Relaxed point defects in Al28MgO42 (P3)

Each is one defect in a periodic cell, named by the atoms that it adds and removes. Nearby atoms may have rearranged, and its site needn't be the most stable one. Unless it was free, the lattice is the bulk crystal's, which may come from another functional.

One Al vacancy (Al111Mg4O168, net moment 1 μB), relaxed in r2SCAN:
283
Lattice="-9.5745 0 0 4.7873 -8.2918 0 0 0 31.582" pbc="T T T"
Al 2.549 -7.447 0.404
Al -4.662 -3.26 0.512
Al 0.104 -3.153 0.525
O 4.289 -7.546 0.773
Al -2.169 -4.504 1.128
Al -4.786 -0.282 1.137
Al 2.584 -4.483 1.157
O -3.026 -0.404 1.381
O 1.974 -6.113 1.535
O -5.452 -1.874 1.452
O -0.66 -1.859 1.536
O -7.75 -0.432 1.583
O -0.598 -7.1 1.677
O -3.102 -5.816 1.678
O -0.479 -4.454 1.674
O -5.335 -4.436 1.736
O -3.202 -3.066 1.673
O 1.594 -3.105 1.679
Al 0.177 -0.304 2.099
Al -7.052 -1.726 2.535
Al -2.282 -1.712 2.509
Al 0.115 -5.849 2.679
Al -4.477 -5.648 2.738
Mg -2.225 -7.228 2.756
Mg 0.105 -3.095 3.192
Mg -4.637 -2.977 3.222
Mg 2.483 -7.075 3.291
O -4.117 -7.25 3.516
O -1.283 -0.388 3.463
O -6.253 -0.474 3.838
O -1.317 -5.699 3.924
O 0.961 -4.659 3.897
O -6.455 -2.907 3.894
O -1.685 -2.883 3.931
O -8.549 -1.517 3.862
O -3.638 -1.434 3.881
O 0.745 -7.052 3.974
O -6.023 -5.646 3.967
O -3.867 -4.58 4.047
Al -4.714 -0.223 4.747
Al -2.239 -4.416 4.771
Al 2.494 -4.356 4.775
Al 0.111 -0.215 4.764
Al 0.094 -5.757 5.239
Al -7.083 -1.573 5.155
Al -2.366 -1.673 5.251
Al -4.732 -5.617 5.359
O 4.139 -7.203 6.021
O -0.686 -1.435 6.018
O -8.029 -0.166 6.034
O -0.658 -7.222 6.109
O -3.051 -5.634 6.115
O 1.756 -5.606 6.108
O -5.657 -4.281 6.14
O -0.838 -4.328 6.087
O -3.082 -3.084 6.127
O 1.713 -3.046 6.062
O -5.43 -1.461 6.072
O -3.198 -0.192 6.064
Al -2.314 -7.1 6.92
Al 2.463 -7.09 6.926
Al 0.069 -2.926 6.902
Al -4.728 -2.91 6.966
Al -2.338 -4.304 7.426
Al 2.443 -4.291 7.42
Al -4.727 -0.149 7.403
Al 0.068 -0.146 7.402
O -3.81 -7.056 8.238
O 0.99 -7.057 8.244
O 3.192 -5.787 8.242
O 0.786 -4.168 8.242
O -1.409 -2.895 8.231
O 0.784 -1.632 8.215
O -6.397 -0.034 8.238
O -1.591 -0.026 8.224
O -1.603 -5.785 8.252
O -4 -4.173 8.264
O -6.205 -2.897 8.259
O -4.002 -1.628 8.251
Al -4.736 -5.66 9.091
Al 0.053 -5.659 9.078
Al -7.137 -1.509 9.08
Al -2.34 -1.507 9.077
Al -2.35 -7.02 9.57
Al 2.437 -7.016 9.571
Al -4.75 -2.874 9.59
Al 0.038 -2.877 9.561
O -5.484 -6.897 10.399
O -0.693 -6.898 10.397
O -3.286 -5.632 10.401
O 1.503 -5.626 10.395
O -5.488 -4.361 10.409
O -0.7 -4.359 10.397
O -7.882 -2.746 10.393
O -3.087 -2.748 10.399
O -5.68 -1.479 10.405
O -0.889 -1.481 10.39
O -7.88 -0.214 10.395
O -3.086 -0.213 10.396
Al -2.362 -4.236 11.238
Al 2.42 -4.232 11.239
Al -4.753 -0.088 11.237
Al 0.031 -0.09 11.236
Al -4.766 -5.598 11.734
Al 0.022 -5.598 11.726
Al -2.369 -1.452 11.726
Al -7.157 -1.449 11.728
O -4.036 -7.085 12.556
O 0.752 -7.084 12.554
O -1.642 -5.474 12.552
O 3.143 -5.475 12.555
O -3.841 -4.203 12.555
O 0.945 -4.204 12.553
O -6.432 -2.937 12.555
O -1.641 -2.938 12.554
O -4.035 -1.328 12.552
O 0.751 -1.328 12.551
O -6.235 -0.056 12.555
O -1.447 -0.059 12.554
Al -2.381 -6.958 13.394
Al 2.406 -6.959 13.394
Al -4.775 -2.811 13.394
Al 0.013 -2.812 13.393
Al -2.39 -4.174 13.884
Al 2.397 -4.176 13.885
Al -4.784 -0.029 13.884
Al 0.004 -0.029 13.884
O -3.126 -8.197 14.709
O 1.661 -8.197 14.709
O -0.928 -6.928 14.71
O 3.859 -6.929 14.71
O -3.129 -5.661 14.711
O 1.658 -5.661 14.712
O -5.52 -4.051 14.709
O -0.733 -4.051 14.709
O -3.322 -2.782 14.709
O 1.465 -2.783 14.709
O -5.522 -1.515 14.711
O -0.735 -1.515 14.711
Al -4.793 -5.536 15.55
Al -0.006 -5.536 15.55
Al -7.187 -1.39 15.549
Al -2.4 -1.39 15.55
Al -2.408 -6.899 16.04
Al 2.379 -6.899 16.04
Al -4.801 -2.753 16.04
Al -0.014 -2.753 16.04
O -4.073 -6.776 16.864
O 0.714 -6.776 16.865
O -6.272 -5.505 16.866
O -1.485 -5.505 16.867
O -4.073 -4.239 16.866
O 0.714 -4.239 16.867
O -6.467 -2.63 16.864
O -1.679 -2.63 16.864
O -8.665 -1.359 16.866
O -3.878 -1.359 16.866
O -6.467 -0.093 16.867
O -1.679 -0.093 16.867
Al -0.024 -8.259 17.706
Al 4.763 -8.259 17.705
Al -2.417 -4.113 17.705
Al 2.37 -4.114 17.706
Al -4.82 -5.476 18.196
Al -0.033 -5.476 18.196
Al -7.214 -1.331 18.196
Al -2.427 -1.33 18.196
O -3.359 -8.23 19.022
O 1.428 -8.229 19.022
O -0.772 -6.962 19.024
O 4.016 -6.962 19.023
O -3.163 -5.352 19.021
O 1.624 -5.352 19.021
O -5.753 -4.084 19.021
O -0.965 -4.084 19.022
O -3.166 -2.817 19.023
O 1.621 -2.817 19.023
O -5.557 -1.206 19.02
O -0.769 -1.207 19.021
Al -2.436 -6.837 19.861
Al 2.352 -6.837 19.861
Al -4.831 -2.691 19.861
Al -0.043 -2.692 19.863
Al -4.837 -8.201 20.352
Al -0.05 -8.2 20.352
Al -7.232 -4.054 20.352
Al -2.445 -4.054 20.352
O -1.715 -8.077 21.178
O 3.072 -8.077 21.175
O -3.915 -6.807 21.178
O 0.873 -6.804 21.18
O -1.717 -5.539 21.178
O 3.07 -5.539 21.178
O -4.111 -3.931 21.177
O 0.678 -3.931 21.18
O -6.309 -2.661 21.177
O -1.52 -2.661 21.178
O -4.109 -1.396 21.176
O 0.679 -1.396 21.18
Al -4.85 -5.416 22.017
Al -0.063 -5.413 22.02
Al -7.239 -1.271 22.019
Al -2.453 -1.269 22.015
Al -2.465 -6.778 22.507
Al 2.322 -6.775 22.508
Al -4.855 -2.635 22.507
Al -0.066 -2.632 22.511
O -3.206 -8.268 23.333
O 1.584 -8.267 23.328
O -5.596 -6.65 23.327
O -0.806 -6.649 23.327
O -3.396 -5.384 23.331
O 1.393 -5.381 23.343
O -5.599 -4.115 23.34
O -0.807 -4.114 23.34
O -7.983 -2.508 23.34
O -3.195 -2.506 23.33
O -5.786 -1.248 23.332
O -0.999 -1.242 23.334
Al -4.871 -8.136 24.166
Al -0.082 -8.14 24.155
Al -7.26 -3.991 24.192
Al -2.475 -3.99 24.172
Al -4.872 -5.345 24.664
Al -0.081 -5.345 24.672
Al -7.274 -1.217 24.669
Al -2.476 -1.213 24.662
O -1.555 -8.114 25.451
O 3.23 -8.106 25.47
O 0.652 -6.852 25.473
O -4.151 -6.846 25.471
O -6.529 -5.227 25.503
O -1.756 -5.228 25.484
O -3.951 -3.942 25.477
O 0.841 -3.937 25.502
O -6.547 -2.695 25.519
O -1.753 -2.691 25.509
O -8.934 -1.095 25.507
O -4.134 -1.092 25.498
Al -2.493 -6.741 26.292
Al 2.299 -6.72 26.302
Al -4.887 -2.567 26.345
Al -0.103 -2.565 26.37
Al -4.885 -8.088 26.807
Al -0.101 -8.099 26.785
Al -2.493 -3.936 26.813
Al -7.29 -3.892 26.86
O -3.245 -7.934 27.63
O -1.038 -6.697 27.551
O 3.727 -6.728 27.639
O -3.311 -5.385 27.601
O 1.488 -5.381 27.605
O -5.64 -1.247 27.629
O 1.581 -7.946 27.669
O -5.578 -3.794 27.67
O -0.799 -3.788 27.651
O -3.425 -2.581 27.7
O -0.875 -1.219 27.661
O 1.356 -2.52 27.781
Al -0.202 -5.349 28.44
Al -4.977 -5.363 28.485
Al -2.546 -1.189 28.55
Al -7.302 -1.039 28.717
Al -2.571 -6.58 28.902
Al 2.242 -6.577 28.921
Al -4.906 -2.426 28.974
Al -0.085 -2.336 29.038
O -6.446 -5.168 29.561
O -1.641 -5.201 29.555
O -1.808 -7.958 29.747
O 0.647 -6.413 29.739
O -4.012 -1.01 29.679
O -4.128 -6.385 29.776
O -6.484 -2.306 29.787
O -1.715 -2.289 29.753
O -8.891 -0.911 29.84
Al -0.148 -7.909 30.143
O 2.949 -7.71 30.246
Al -7.143 -3.803 30.384
Al -2.325 -3.816 30.369
O -4.16 -3.524 30.38
O 0.622 -3.478 30.405
Al -4.801 -7.779 30.567
